Relaxed point defects in CuPSe (Pbcn)

Each is one defect in a periodic cell, named by the atoms that it adds and removes. Nearby atoms may have rearranged, and its site needn't be the most stable one. Unless it was free, the lattice is the bulk crystal's, which may come from another functional.

Se in place of one Cu atom (Cu31P32Se33, charge -2, atomic moments summing to 0.6 μB), relaxed in r2SCAN:
96
Lattice="0 12.9938 0 -11.5927 6.4969 0 0 6.4969 12.3149" pbc="T T T"
Se -3.926 7.696 0.242
Se -1.96 10.902 0.219
Se -3.89 14.313 0.18
P -0.071 0.891 0.386
P -5.742 4.179 0.387
Se -2.199 4.571 0.422
P -5.611 10.805 0.392
Cu -7.6 13.852 0.413
P -0.14 7.495 0.538
Cu -9.849 17.127 0.452
Cu -7.449 7.535 0.56
Cu -1.778 10.847 2.62
Cu -4.003 14.073 2.571
Cu -3.986 7.562 2.662
P -5.89 10.799 2.702
P -5.916 17.262 2.684
P -11.413 20.566 2.653
Cu -1.78 4.353 2.775
Se -9.741 11.159 2.827
P -11.468 14.099 2.793
Se -7.661 14.266 2.843
Se -9.716 17.529 2.837
Se -7.667 7.834 2.888
Se -1.841 14.979 3.247
Se -3.906 11.77 3.328
Se -3.94 5.25 3.376
Se -1.874 8.532 3.37
P -0.106 12.014 3.431
Cu -7.574 18.485 3.443
P -0.082 5.511 3.548
P -5.636 8.75 3.499
Cu -9.806 8.831 3.47
Cu -7.587 11.935 3.538
P -5.661 15.217 3.467
Cu -9.755 15.216 3.572
Cu -1.778 15.236 5.643
Cu -4.022 11.986 5.715
P -11.452 18.506 5.706
Cu -4 5.494 5.76
P -5.895 8.736 5.806
Cu -1.77 8.725 5.767
P -11.459 11.998 5.83
P -5.904 15.229 5.784
Se -9.686 8.533 5.884
Se -7.602 18.263 5.863
Se -7.647 11.736 5.951
Se -9.675 14.961 5.965
Se -1.865 11.077 6.322
Se -1.871 4.542 6.402
Se -3.906 14.319 6.396
Cu -9.752 17.326 6.421
Se -3.913 7.813 6.454
P -0.1 14.091 6.467
P -0.108 7.562 6.592
P -5.662 10.815 6.583
P -5.66 17.308 6.562
Cu -7.576 20.582 6.63
Cu -9.799 10.835 6.667
Cu -7.538 14.065 6.672
Cu -1.768 10.813 8.706
P -11.436 20.516 8.744
Cu -3.96 14.069 8.814
Cu -1.767 17.288 8.797
Se -9.626 17.594 8.776
Cu -3.974 7.564 8.879
P -5.916 10.791 8.893
P -11.44 14.062 8.88
P -5.914 17.292 8.89
Se -7.671 20.745 9.028
Se -9.72 11.019 9.068
Se -7.644 14.3 9.063
Se -1.83 8.518 9.507
Se -3.886 11.732 9.46
P -0.056 11.972 9.451
Se -1.814 14.96 9.464
Se -3.891 18.223 9.481
P -0.128 5.462 9.67
P -5.676 8.714 9.661
Cu -7.577 11.968 9.738
P -5.625 15.232 9.653
Cu -9.826 15.355 9.705
Cu -9.809 21.663 9.686
Cu -7.581 18.423 9.783
Cu -1.261 9.003 11.81
Cu -4.18 11.902 11.828
P -0.406 12.09 11.757
Se -9.596 14.125 11.841
Cu -1.776 15.097 11.889
Cu -3.979 18.494 11.881
P -5.855 15.221 11.967
Se -10.668 16.872 11.968
P -5.947 21.582 11.96
P -11.543 24.793 11.972
Se -9.724 21.321 12.1
Se -7.695 11.642 12.159
Se -7.679 17.997 12.168

Se in place of one P atom (Cu32P31Se33, charge -1), loosely relaxed in r2SCAN:
96
Lattice="0 12.9938 0 -11.5927 6.4969 0 0 6.4969 12.3149" pbc="T T T"
Se -1.888 4.227 0.123
Se -4.007 7.787 0.212
Se -3.925 14.218 0.229
Se -1.861 11.067 0.259
Cu -9.798 17.074 0.34
P -0.083 0.964 0.373
P -5.656 4.293 0.372
P -5.701 10.775 0.373
Cu -7.593 14.147 0.396
Cu -7.632 7.526 0.46
Cu -9.828 10.845 0.49
Se -1.008 7.157 0.805
Cu -1.763 4.316 2.559
Cu -4.001 14.063 2.641
Cu -3.995 7.574 2.651
P -5.939 10.789 2.679
Cu -1.793 10.833 2.656
P -5.911 17.288 2.675
P -11.458 20.526 2.683
P -11.524 14.101 2.813
Se -7.672 14.296 2.819
Se -9.731 17.533 2.798
Se -7.684 7.786 2.858
Se -9.757 11.068 2.893
Se -3.896 5.235 3.279
Se -3.932 11.742 3.307
Se -1.851 14.983 3.296
P -0.164 5.495 3.541
Se -1.91 8.557 3.458
Cu -9.813 8.721 3.525
P -5.675 8.736 3.467
Cu -7.595 11.98 3.51
P -0.11 11.972 3.476
Cu -9.792 15.235 3.533
P -5.675 15.225 3.462
Cu -7.594 18.442 3.496
Cu -4.02 5.421 5.673
Cu -4.022 11.95 5.7
Cu -1.773 15.18 5.703
P -5.925 8.709 5.772
P -11.488 11.936 5.804
P -5.918 15.204 5.765
P -11.458 18.46 5.78
Cu -1.804 8.721 5.854
Se -7.66 11.71 5.923
Se -9.712 14.963 5.929
Se -7.673 18.202 5.917
Se -9.714 21.456 5.929
Se -1.9 4.511 6.401
Se -3.957 7.752 6.397
Se -1.88 11.064 6.398
Se -3.932 14.283 6.392
P -5.673 10.785 6.549
P -5.686 17.281 6.54
P -0.116 7.519 6.565
Cu -9.806 10.787 6.606
Cu -7.576 14.042 6.606
P -0.115 14.022 6.558
Cu -9.808 17.286 6.636
Cu -7.579 20.538 6.604
Cu -4.002 7.516 8.797
Cu -1.779 10.802 8.792
P -11.443 13.996 8.848
Cu -4.006 14.044 8.805
P -5.933 17.27 8.85
Cu -1.772 17.284 8.796
P -5.91 10.768 8.856
P -11.405 20.546 8.876
Se -9.712 11.01 8.998
Se -7.682 14.25 9.001
Se -9.738 17.522 9.049
Se -7.639 20.773 8.985
Se -1.85 8.443 9.403
Se -1.842 14.959 9.445
Se -3.905 11.721 9.462
Se -3.911 18.198 9.455
P -0.102 5.435 9.634
P -5.643 8.711 9.63
P -5.683 15.209 9.624
Cu -7.579 11.93 9.69
P -0.138 11.984 9.651
Cu -9.804 15.182 9.688
Cu -7.584 18.457 9.685
Cu -9.75 21.696 9.766
Cu -1.783 8.466 11.782
Cu -1.871 15.357 11.766
Cu -4.024 18.399 11.839
Cu -3.943 11.897 11.881
P -5.989 15.194 11.926
P -5.887 21.691 11.927
P -11.402 24.88 11.932
P -11.546 18.433 11.96
Se -7.666 11.694 12.095
Se -9.726 15.004 12.099
Se -7.661 18.254 12.101
Se -9.732 21.275 12.073

Se in place of one P atom (Cu32P31Se33, charge -3), loosely relaxed in r2SCAN:
96
Lattice="0 12.9938 0 -11.5927 6.4969 0 0 6.4969 12.3149" pbc="T T T"
Se -1.823 4.386 0.084
Se -3.894 7.772 0.216
Se -3.866 14.241 0.208
Cu -9.839 10.826 0.342
Se -1.85 11.049 0.254
P -0.081 1.018 0.363
P -5.65 4.29 0.353
P -5.67 10.802 0.358
Cu -9.727 17.241 0.395
Cu -7.562 7.599 0.503
Cu -7.566 14.099 0.467
Se -0.515 7.335 0.914
Cu -1.741 4.482 2.494
Cu -3.987 7.608 2.643
Cu -4.014 14.159 2.611
P -5.962 10.83 2.657
Cu -1.825 10.922 2.666
P -5.936 17.337 2.661
P -11.475 20.617 2.654
Se -9.834 11.19 2.776
Se -9.728 17.604 2.814
Se -7.706 7.897 2.877
Se -7.742 14.349 2.866
P -0.082 7.855 2.971
Se -3.904 5.272 3.277
Se -3.979 11.84 3.276
Se -1.862 15.112 3.254
P -0.121 12.062 3.443
P -5.713 15.269 3.448
Cu -7.594 18.553 3.439
P -0.204 5.68 3.544
P -5.657 8.782 3.452
Cu -9.854 8.871 3.494
Cu -7.658 11.993 3.462
Se -2.075 8.726 3.633
Cu -9.832 15.351 3.651
Cu -4.001 5.41 5.68
Cu -4.097 11.96 5.653
Cu -1.77 15.17 5.656
P -11.466 18.484 5.726
P -5.917 8.692 5.779
P -11.496 11.965 5.796
P -5.915 15.207 5.759
Se -7.666 11.687 5.893
Se -7.64 18.208 5.854
Se -9.713 21.481 5.888
Cu -1.819 8.769 6.001
Se -9.68 14.894 6.004
Se -1.916 11.152 6.339
Se -1.882 4.494 6.421
Se -3.926 14.285 6.389
Cu -9.798 17.264 6.445
Se -3.975 7.732 6.473
P -0.11 14.028 6.541
P -5.677 17.271 6.537
P -0.122 7.521 6.616
Cu -9.817 10.805 6.606
P -5.689 10.754 6.553
Cu -7.524 13.999 6.638
Cu -7.586 20.531 6.586
Cu -1.838 10.648 8.668
Cu -3.938 13.997 8.817
Cu -1.72 17.164 8.814
Se -9.642 17.366 8.831
P -11.412 20.344 8.813
Cu -4.017 7.421 8.878
P -5.913 10.705 8.862
P -11.44 13.937 8.885
P -5.924 17.207 8.851
Se -9.71 10.929 9.007
Se -7.631 14.176 9.025
Se -7.65 20.69 8.966
Se -3.892 11.652 9.441
Se -1.861 8.366 9.458
P -0.083 11.655 9.502
Se -1.778 14.844 9.513
Se -3.885 18.097 9.458
P -5.632 15.147 9.636
P -0.087 5.38 9.655
P -5.666 8.647 9.658
Cu -7.58 11.859 9.692
Cu -9.773 15.109 9.689
Cu -7.593 18.37 9.671
Cu -9.793 21.542 9.69
P -11.475 18.372 11.579
Cu -1.749 8.605 11.836
Cu -3.985 18.423 11.835
Cu -3.93 11.889 11.865
P -5.897 15.2 11.943
Cu -1.793 15.282 11.875
Se -9.526 21.533 12.001
P -5.887 21.661 11.951
P -11.403 24.913 11.964
Se -7.607 11.803 12.103
Se -9.675 14.969 12.092
Se -7.663 18.242 12.083

Se in place of one P atom (Cu32P31Se33, charge -2, atomic moments summing to 0.7 μB), loosely relaxed in r2SCAN:
96
Lattice="0 12.9938 0 -11.5927 6.4969 0 0 6.4969 12.3149" pbc="T T T"
Se -1.827 4.417 0.092
Se -3.915 7.754 0.229
Se -1.86 11.007 0.243
Se -3.907 14.243 0.218
Cu -9.857 10.814 0.332
P -0.1 1.024 0.357
P -5.645 4.293 0.362
P -5.673 10.79 0.372
Cu -9.745 17.261 0.427
Cu -7.571 7.574 0.487
Cu -7.577 14.084 0.475
Se -0.317 7.356 0.839
Cu -1.726 4.483 2.506
Cu -4.006 14.159 2.629
Cu -3.996 7.603 2.654
P -5.948 10.831 2.675
Cu -1.816 10.906 2.653
P -5.917 17.336 2.667
P -11.462 20.622 2.654
Se -9.827 11.208 2.768
Se -9.72 17.626 2.833
Se -7.712 7.891 2.864
Se -7.725 14.343 2.879
P -0.006 7.863 3.003
Se -1.85 15.111 3.247
Se -3.891 5.27 3.287
Se -3.965 11.838 3.283
P -0.126 12.062 3.441
Cu -7.574 18.555 3.445
P -0.191 5.684 3.543
P -5.672 8.773 3.461
Cu -9.849 8.883 3.497
Cu -7.646 11.989 3.477
P -5.702 15.273 3.463
Se -2.029 8.681 3.572
Cu -9.781 15.373 3.687
Cu -3.995 5.422 5.691
Cu -4.089 11.99 5.665
Cu -1.77 15.185 5.654
P -11.471 18.478 5.721
P -5.918 8.703 5.776
P -11.487 11.975 5.798
P -5.913 15.215 5.769
Se -7.669 11.688 5.902
Se -7.637 18.226 5.858
Se -9.719 21.488 5.895
Cu -1.811 8.753 5.965
Se -9.667 14.911 6.031
Se -1.919 11.129 6.31
Se -1.878 4.504 6.414
Se -3.92 14.305 6.394
Cu -9.792 17.279 6.448
Se -3.97 7.745 6.463
P -5.682 10.771 6.543
P -0.116 14.027 6.526
P -5.675 17.283 6.536
P -0.11 7.53 6.612
Cu -9.818 10.809 6.619
Cu -7.514 13.996 6.638
Cu -7.595 20.55 6.591
Cu -1.855 10.63 8.639
P -5.914 10.711 8.847
Cu -3.952 13.999 8.818
Cu -1.734 17.159 8.808
Se -9.658 17.371 8.843
P -11.427 20.339 8.799
Cu -4.031 7.429 8.867
P -11.453 13.938 8.883
P -5.921 17.213 8.851
Se -9.728 10.912 9.025
Se -7.636 14.171 9.026
Se -7.674 20.698 8.984
Se -3.894 11.652 9.429
Se -1.874 8.361 9.453
P -0.111 11.665 9.458
Se -1.787 14.832 9.508
Se -3.887 18.107 9.465
P -5.679 8.653 9.645
P -5.644 15.154 9.633
P -0.106 5.377 9.658
Cu -7.588 11.852 9.682
Cu -9.779 15.105 9.68
Cu -7.599 18.374 9.665
Cu -9.825 21.534 9.719
P -11.484 18.365 11.556
Cu -1.776 8.624 11.833
Cu -3.942 11.891 11.841
Cu -3.99 18.413 11.849
P -5.904 15.191 11.942
Cu -1.783 15.206 11.895
P -5.902 21.676 11.947
P -11.43 24.916 11.962
Se -7.62 11.759 12.094
Se -9.687 14.958 12.085
Se -7.665 18.224 12.085
Se -9.579 21.527 12.057

Se in place of one P atom (Cu64P63Se65, charge +1), relaxed in r2SCAN:
192
Lattice="-11.5927 0 12.3149 11.5927 0 12.3149 -11.5927 12.9938 0" pbc="T T T"
Cu -9.795 10.81 0.46
Cu -1.784 4.322 2.62
P 0.129 1.049 2.683
P -5.917 4.3 2.693
Se -7.659 7.792 2.859
Se -9.715 11.035 2.856
Se -1.864 1.987 3.294
Se -3.923 5.235 3.301
Cu -7.576 5.468 3.542
Cu -9.802 8.701 3.53
P -5.662 8.722 3.471
P -11.712 11.968 3.456
Cu -7.578 11.955 3.536
Cu -1.786 2.206 5.692
Cu -4.001 5.433 5.7
Cu -15.603 11.937 5.694
P -5.915 2.218 5.772
P 0.132 5.47 5.764
P -5.92 8.71 5.77
P -11.457 11.964 5.752
Se 1.874 1.984 5.924
Se -7.656 5.226 5.938
Se -9.721 8.474 5.929
Se -7.655 11.726 5.931
Se -13.458 11.023 6.336
Se -3.923 1.279 6.372
Se -1.861 4.531 6.376
Se -3.926 7.771 6.377
P -0.118 1.042 6.525
P -5.662 4.286 6.549
P -11.713 7.537 6.542
P -5.667 10.78 6.544
Cu 4.008 1.064 6.605
Cu -9.793 4.308 6.623
Cu 1.798 4.311 6.609
Cu -7.587 7.565 6.615
Cu -9.792 10.806 6.595
Cu -13.392 10.768 8.714
Cu -4.013 1.038 8.769
P 0.143 1.022 8.823
Cu -1.786 4.314 8.775
P -11.459 7.528 8.842
Cu -4.006 7.547 8.774
P 0.13 7.536 8.842
P -17.513 10.779 8.843
P -5.921 10.778 8.844
Cu -1.789 10.793 8.808
P -5.915 4.284 8.85
Se -7.655 1.275 9.021
Se 3.944 1.266 9.001
Se -9.717 4.52 9.023
Se 1.874 4.527 9.007
Se -7.659 7.767 9.014
Se -9.707 11.002 8.992
Se -1.86 1.962 9.397
Se -13.459 8.458 9.444
Se -15.511 11.707 9.442
Se -3.922 5.221 9.461
Se -1.867 8.46 9.459
Se -3.93 11.718 9.46
P -11.719 11.916 9.542
P -5.661 2.213 9.628
P 5.928 2.215 9.62
P -11.711 5.459 9.626
P -0.12 5.463 9.621
P -5.666 8.708 9.624
Cu -9.798 2.182 9.701
Cu 1.808 2.186 9.675
Cu -7.579 5.442 9.698
Cu 4.01 5.451 9.689
Cu -9.796 8.674 9.693
Cu -19.171 11.941 9.698
Cu -7.581 11.94 9.697
Cu -1.921 2.311 11.754
Cu -13.399 8.667 11.84
Cu -15.594 11.924 11.84
P -11.483 11.85 11.824
P -5.929 2.22 11.93
P 5.679 2.225 11.924
Cu -15.59 5.431 11.853
Cu -4.002 5.438 11.859
P -11.456 5.465 11.928
P 0.149 5.49 11.92
P -17.514 8.717 11.924
P -5.923 8.715 11.924
Cu -1.791 8.708 11.855
Cu -4.007 11.933 11.858
P 0.132 11.966 11.932
Se 1.976 2.084 12.042
Se -9.724 1.982 12.097
Se -7.656 5.228 12.096
Se 3.954 5.251 12.086
Se -9.723 8.473 12.091
Se 1.873 8.486 12.091
Se -19.249 11.729 12.094
Se -7.663 11.735 12.097
Se -3.941 1.265 12.54
Se 7.666 1.277 12.535
Se -13.452 4.53 12.538
Se -15.528 7.766 12.538
Se -3.928 7.78 12.532
Se -13.465 10.995 12.524
Se -1.866 11.031 12.536
Se -1.847 4.556 12.556
P -11.72 1.043 12.702
Se -0.173 1.015 12.674
P -5.664 4.29 12.708
P 5.932 4.29 12.708
P -11.72 7.535 12.701
P -0.122 7.552 12.699
P -17.258 10.785 12.702
P -5.671 10.786 12.703
Cu -7.59 1.07 12.777
Cu 4.003 1.083 12.766
Cu -9.793 4.308 12.777
Cu 1.834 4.342 12.77
Cu -7.585 7.565 12.775
Cu 4.005 7.576 12.78
Cu -9.806 10.798 12.765
Cu -4.012 1.06 14.938
Cu 7.589 1.065 14.934
Cu -1.782 4.323 14.948
Cu -15.59 7.563 14.939
Cu -4.008 7.56 14.93
Cu -13.368 10.827 14.938
Cu -1.788 10.818 14.932
P -5.922 4.301 15.008
P -11.459 7.555 15
P 0.127 7.551 15.002
P -17.509 10.792 15.004
P -5.922 10.791 15.004
Se -7.659 1.289 15.174
Se 3.938 1.289 15.181
Se -9.72 4.542 15.175
Se 1.877 4.554 15.175
Se -7.666 7.795 15.172
Se -9.737 11.077 15.166
P 0.132 1.098 15.255
Se -3.926 5.235 15.614
Se -13.452 8.495 15.611
Se -1.868 8.481 15.607
Se -15.512 11.731 15.611
Se -3.93 11.731 15.609
Se -1.876 2.004 15.672
Cu -9.802 2.205 15.839
P -5.668 2.23 15.787
P 5.931 2.228 15.786
P -11.714 5.48 15.78
P -0.12 5.483 15.791
Cu -9.801 8.736 15.83
P -5.667 8.72 15.783
P -11.727 11.985 15.849
Cu 1.841 2.257 15.934
Cu -7.583 5.468 15.85
Cu -7.583 11.95 15.858
Cu -4.005 5.437 18.013
Cu -13.384 8.695 18.013
Cu -1.788 8.688 18.007
Cu -15.594 11.924 18.011
P -5.924 2.221 18.084
Cu -1.807 2.206 18.097
P 0.138 5.468 18.088
P -5.92 8.713 18.083
P -11.473 11.938 18.135
Se -7.658 5.23 18.248
Se -9.722 8.469 18.235
Se 1.881 1.968 18.308
Se -7.664 11.717 18.254
Se -3.94 1.263 18.7
Se -1.862 4.541 18.7
Se -3.926 7.774 18.691
Se -13.471 11.011 18.724
P -0.129 1.024 18.892
Cu 4.028 1.051 18.938
P -5.667 4.289 18.86
P -11.716 7.537 18.856
Cu -7.586 7.566 18.928
Cu -9.795 10.781 18.943
P -5.667 10.781 18.858
Cu -4.004 1.049 21.095
Cu -1.786 4.313 21.095
Cu -4.009 7.544 21.087
P 0.126 1.036 21.182
P -5.922 4.287 21.158
Se -7.662 7.776 21.326
Se -9.719 11.023 21.341
Se -1.869 1.978 21.775
Se -3.927 5.22 21.77
P -5.667 8.709 21.937
Cu -9.801 8.683 22.007
P -11.716 11.953 21.952
Cu -1.79 2.206 24.17

One interstitial Cu atom (Cu65P64Se64, charge +1), relaxed in r2SCAN:
193
Lattice="-11.5927 0 12.3149 11.5927 0 12.3149 -11.5927 12.9938 0" pbc="T T T"
Cu -9.803 10.792 0.46
Cu -1.797 4.314 2.614
P 0.124 1.042 2.696
P -5.92 4.294 2.691
Se -7.66 7.78 2.855
Se -9.724 11.022 2.858
Se -1.87 1.979 3.301
Se -3.926 5.232 3.3
Cu -7.58 5.457 3.54
Cu -9.801 8.685 3.536
P -5.663 8.714 3.468
Cu -7.587 11.943 3.539
P -11.718 11.96 3.47
Cu -1.797 2.18 5.701
Cu -3.997 5.433 5.698
P 0.125 5.4 5.743
Cu -15.592 11.928 5.696
P -5.92 2.223 5.769
P -5.912 8.709 5.772
P -11.463 11.953 5.77
Se 1.869 1.956 5.934
Se -7.655 5.23 5.938
Se -9.721 8.472 5.935
Se -7.666 11.719 5.938
Se -3.936 1.269 6.379
Se -1.871 4.505 6.387
Se -3.911 7.778 6.373
Se -13.457 11.018 6.379
P -0.129 1.026 6.546
P -5.664 4.291 6.548
P -11.717 7.537 6.544
Cu 4.01 1.063 6.617
Cu -9.794 4.318 6.619
Cu 1.796 4.274 6.616
Cu -7.581 7.564 6.616
Cu -9.801 10.794 6.62
P -5.677 10.779 6.551
Cu -4.016 1.05 8.774
P 0.127 1.028 8.847
P -5.923 4.287 8.847
Cu -1.79 4.276 8.795
P -11.469 7.538 8.846
Cu -4.02 7.54 8.767
P 0.117 7.471 8.833
P -17.513 10.778 8.844
Cu -13.381 10.808 8.778
P -5.935 10.776 8.846
Cu -1.866 10.833 8.851
Se -7.672 1.288 9.016
Se 3.932 1.274 9.016
Se -9.727 4.53 9.019
Se 1.877 4.508 9.017
Se -7.665 7.772 9.016
Se -9.724 11.016 9.02
Se -1.873 1.951 9.458
Se -3.925 5.218 9.456
Se -1.883 8.443 9.455
Se -13.463 8.473 9.457
Se -15.523 11.717 9.458
Se -3.961 11.749 9.476
P -5.671 2.216 9.627
P 5.916 2.228 9.632
P -11.721 5.468 9.627
P -5.674 8.708 9.628
P -11.716 11.953 9.628
Cu -9.814 2.196 9.698
Cu 1.793 2.174 9.695
Cu -7.585 5.445 9.697
P -0.119 5.402 9.658
Cu 4.004 5.457 9.698
Cu -9.804 8.681 9.695
Cu -7.589 11.943 9.698
Cu -19.148 11.969 9.707
P -5.925 2.215 11.927
Cu -1.797 2.196 11.854
P 5.666 2.222 11.931
Cu -15.601 5.44 11.859
Cu -4.004 5.429 11.855
P 0.132 5.448 11.948
P -11.464 5.469 11.929
P -17.516 8.712 11.931
Cu -13.385 8.695 11.856
P -5.923 8.71 11.928
Cu -1.797 8.694 11.859
Cu -15.598 11.928 11.857
Cu -4.009 11.946 11.88
P -11.462 11.96 11.928
P 0.122 11.97 11.96
Se -9.729 1.976 12.096
Se 1.87 1.974 12.09
Se -7.662 5.227 12.094
Se 3.927 5.231 12.096
Se -9.727 8.473 12.096
Se 1.858 8.474 12.05
Se -19.259 11.724 12.096
Se -7.659 11.724 12.095
Se -3.932 1.271 12.533
Se 7.662 1.286 12.538
Se -13.46 4.533 12.533
Se -1.87 4.519 12.543
Se -15.521 7.775 12.541
Se -3.929 7.766 12.532
Se -13.458 11.022 12.536
Se -1.872 11.018 12.54
P -11.726 1.05 12.716
P -0.128 1.041 12.692
P -5.671 4.285 12.703
P 5.921 4.293 12.706
P -11.723 7.538 12.707
P -0.125 7.531 12.694
P -17.262 10.782 12.703
P -5.669 10.78 12.706
Cu -7.59 1.069 12.774
Cu 4.006 1.067 12.775
Cu -9.8 4.306 12.771
Cu 1.801 4.294 12.783
Cu -7.59 7.564 12.773
Cu 3.996 7.571 12.769
Cu -9.796 10.8 12.769
Cu -4.007 1.058 14.931
Cu 7.585 1.059 14.936
Cu -1.789 4.315 14.94
Cu -4.003 7.549 14.933
Cu -15.58 7.567 14.947
Cu -13.379 10.808 14.934
Cu -1.789 10.807 14.941
P 0.13 1.054 14.984
P -5.923 4.285 15.003
P -11.465 7.534 15.009
P 0.131 7.537 14.997
P -17.518 10.783 15.006
P -5.918 10.782 15.003
Se -7.661 1.275 15.173
Se 3.93 1.286 15.173
Se -9.721 4.518 15.17
Se 1.874 4.534 15.18
Se -7.662 7.771 15.175
Se -9.715 11.022 15.169
Se -1.867 1.976 15.608
Se -3.93 5.223 15.615
Se -1.864 8.471 15.607
Se -15.521 11.724 15.613
Se -3.926 11.724 15.611
Se -13.445 8.481 15.655
P -11.71 11.974 15.743
P -5.668 2.215 15.782
Cu 1.791 2.2 15.841
P 5.926 2.222 15.784
P -11.719 5.45 15.767
P -0.123 5.466 15.782
Cu -9.795 8.691 15.841
P -5.665 8.709 15.78
Cu -7.577 11.955 15.835
Cu -9.799 2.183 15.853
Cu -7.586 5.443 15.852
Cu -1.787 2.215 18.006
Cu -4.004 5.434 18.013
Cu -1.788 8.694 18.009
Cu -15.656 11.981 17.998
P -11.434 12.019 18.033
P -5.926 2.218 18.083
P 0.133 5.47 18.084
Cu -13.326 8.722 18.077
P -5.912 8.705 18.081
Se 1.878 1.995 18.245
Se -9.697 8.44 18.246
Se -7.628 11.748 18.234
Se -7.664 5.214 18.25
Se -3.923 1.295 18.695
Se -1.863 4.535 18.695
Se -3.92 7.771 18.692
Se -13.449 11.086 18.679
Cu -9.733 10.83 18.831
P -0.117 1.069 18.85
Cu 4.006 1.079 18.937
P -5.667 4.287 18.862
P -11.696 7.47 18.872
Cu -7.556 7.536 18.938
P -5.654 10.772 18.861
Cu -11.622 9.734 19.973
Cu -4.019 1.075 21.089
Cu -1.794 4.324 21.091
Cu -4.012 7.556 21.092
P 0.108 1.066 21.164
P -5.927 4.296 21.163
Se -7.679 7.785 21.332
Se -9.752 11.08 21.32
Se -1.883 1.993 21.773
Se -3.933 5.23 21.774
Cu -9.853 8.729 21.938
P -5.678 8.71 21.941
P -11.758 12.011 21.98
Cu -1.794 2.207 24.174
